Relaxed crystal structures

LaSI (Pnma), relaxed in PBE:
{"group": "Pnma", "cell": {"a": 8.287, "b": 4.74, "c": 8.995}, "sites": [["La", "4c", 0.1922, 0.25, 0.1104], ["S", "4c", 0.3497, 0.25, 0.4275], ["I", "4c", 0.9747, 0.25, 0.663]]}

TbSI (Cmcm), relaxed in PBE:
{"group": "Cmcm", "cell": {"a": 4.221, "b": 21.699, "c": 5.375}, "sites": [["Tb", "4c", 0, 0.197, 0.25], ["S", "4c", 0, 0.7786, 0.25], ["I", "4c", 0, 0.5942, 0.25]]}

LaSI (Cmcm), relaxed in PBE:
{"group": "Cmcm", "cell": {"a": 4.542, "b": 22.382, "c": 5.494}, "sites": [["La", "4c", 0, 0.1922, 0.25], ["S", "4c", 0, 0.7719, 0.25], ["I", "4c", 0, 0.5901, 0.25]]}

LaAuS (Pnma), relaxed in PBE:
{"group": "Pnma", "cell": {"a": 9.418, "b": 4.938, "c": 7.091}, "sites": [["La", "4c", 0.1522, 0.25, 0.1664], ["S", "4c", 0.3598, 0.25, 0.457], ["Au", "4c", 0.9458, 0.25, 0.5584]]}

BaTeS (Cmcm), relaxed in PBE:
{"group": "Cmcm", "cell": {"a": 6.017, "b": 7.639, "c": 8.877}, "sites": [["Ba", "4c", 0, 0.3789, 0.25], ["Te", "4a", 0, 0, 0], ["S", "4c", 0, 0.7902, 0.25]]}

BaPtS (Pnma), relaxed in PBE:
{"group": "Pnma", "cell": {"a": 7.915, "b": 6.225, "c": 6.866}, "sites": [["Ba", "4c", 0.2547, 0.25, 0.6091], ["S", "4c", 0.2835, 0.25, 0.0768], ["Pt", "4c", 0.0233, 0.25, 0.2314]]}

HfSeS (Pnma), relaxed in PBE:
{"group": "Pnma", "cell": {"a": 6.422, "b": 3.713, "c": 14.294}, "sites": [["Hf", "4c", 0.2457, 0.25, -0.0005], ["S", "4c", 0.9145, 0.25, 0.0989], ["Se", "4c", 0.5817, 0.25, 0.8875]]}

HfSeS (Pnma), relaxed in PBE:
{"group": "Pnma", "cell": {"a": 12.66, "b": 3.731, "c": 6.22}, "sites": [["Hf", "4c", 0.1311, 0.25, 0.9976], ["S", "4c", 0.2826, 0.25, 0.7063], ["Se", "4c", 0.9613, 0.25, 0.2497]]}

Cs2S (Fm-3m), relaxed in PBE:
{"group": "Fm-3m", "cell": {"a": 8.219}, "sites": [["Cs", "8c", 0.25, 0.25, 0.25], ["S", "4a", 0, 0, 0]]}

TbAsS (Pnma), relaxed in PBE:
{"group": "Pnma", "cell": {"a": 17.081, "b": 3.839, "c": 3.869}, "sites": [["Tb", "4c", 0.1459, 0.25, 0.7365], ["S", "4c", 0.313, 0.25, 0.7385], ["As", "4c", 0.0013, 0.25, 0.2188]]}
